Relaxed structures: P-3m1 Ta2C(0001) on P63/mmc Nb2AlC(0001)

1 cell of Ta2C(0001) on 1 of Nb2AlC(0001), with [2-1-10] along [11-20]; the film is strained by −0.2% and −0.2% in the plane and +0.2% along its normal. The learned potential PET-MAD placed the film on the substrate, for up to three pairs of terminations. DFT then relaxed up to 6 Å on each side of the interface, with the rest of the substrate held and the rest of the film rigid, and the same atoms of each slab alone.

The interface (2 Al, 5 C, 4 Nb and 6 Ta atoms), relaxed in r2SCAN+rVV10:
17
Lattice="3.0966 0 0 -1.5483 2.6817 0 0 0 40.32" pbc="T T F"
Al 0.005 1.786 6.919
Nb 1.547 0.892 9.134
C 3.096 0 10.371
Nb 0 1.788 11.624
Al 1.548 0.894 13.854
Nb -0.002 1.789 16.095
C -1.545 2.681 17.353
Nb 1.566 0.884 18.589
Ta -0.031 1.806 21.063
C 3.074 0.014 22.314
Ta 1.533 0.904 23.566
Ta -0.049 1.816 26.007
C 3.047 0.028 27.262
Ta 1.499 0.922 28.518
Ta -0.044 1.82 30.934
C 3.052 0.032 32.184
Ta 1.5 0.926 33.454

The slab of P63/mmc Nb2AlC(0001) alone (2 Al, 2 C and 4 Nb atoms), relaxed in r2SCAN+rVV10:
8
Lattice="3.0966 0 0 -1.5483 2.6817 0 0 0 25.6" pbc="T T F"
Al 0.005 1.786 7.001
Nb 1.547 0.892 9.217
C 3.096 0 10.453
Nb 0 1.788 11.706
Al 1.548 0.894 13.936
Nb -0.006 1.791 16.189
C 3.095 0 17.457
Nb 1.559 0.887 18.639

The strained slab of P-3m1 Ta2C(0001) alone (3 C and 6 Ta atoms), relaxed in r2SCAN+rVV10:
9
Lattice="3.0966 0 0 -1.5483 2.6817 0 0 0 25.6" pbc="T T F"
Ta 0.029 1.784 6.618
C -1.512 2.673 7.845
Ta 1.593 0.881 9.088
Ta 0.013 1.793 11.544
C 0.013 0.005 12.8
Ta 1.561 0.899 14.055
Ta 0.018 1.797 16.471
C 0.018 0.009 17.721
Ta 1.562 0.903 18.991

The interface (2 Al, 5 C, 4 Nb and 6 Ta atoms), relaxed in r2SCAN+rVV10:
17
Lattice="3.0966 0 0 -1.5483 2.6817 0 0 0 40.32" pbc="T T F"
Nb 0.003 1.786 7.08
C -1.546 2.679 8.251
Nb 1.553 0.893 9.502
Al 0 1.788 11.738
Nb 1.555 0.891 13.975
C 0.001 0.001 15.212
Nb -0.006 1.793 16.453
Al 1.554 0.893 18.682
Ta -0.005 1.793 20.901
C -0.001 0.003 22.158
Ta 1.558 0.891 23.396
Ta -0.011 1.796 25.836
C 3.086 0.009 27.091
Ta 1.537 0.902 28.347
Ta -0.006 1.8 30.763
C -0.006 0.013 32.012
Ta 1.539 0.907 33.282

The slab of P63/mmc Nb2AlC(0001) alone (2 Al, 2 C and 4 Nb atoms), relaxed in r2SCAN+rVV10:
8
Lattice="3.0966 0 0 -1.5483 2.6817 0 0 0 25.6" pbc="T T F"
Nb 0.003 1.786 7.004
C -1.546 2.679 8.174
Nb 1.553 0.893 9.426
Al 0 1.788 11.662
Nb 1.552 0.892 13.897
C 3.095 0.001 15.138
Nb -0.007 1.792 16.38
Al 1.556 0.89 18.604
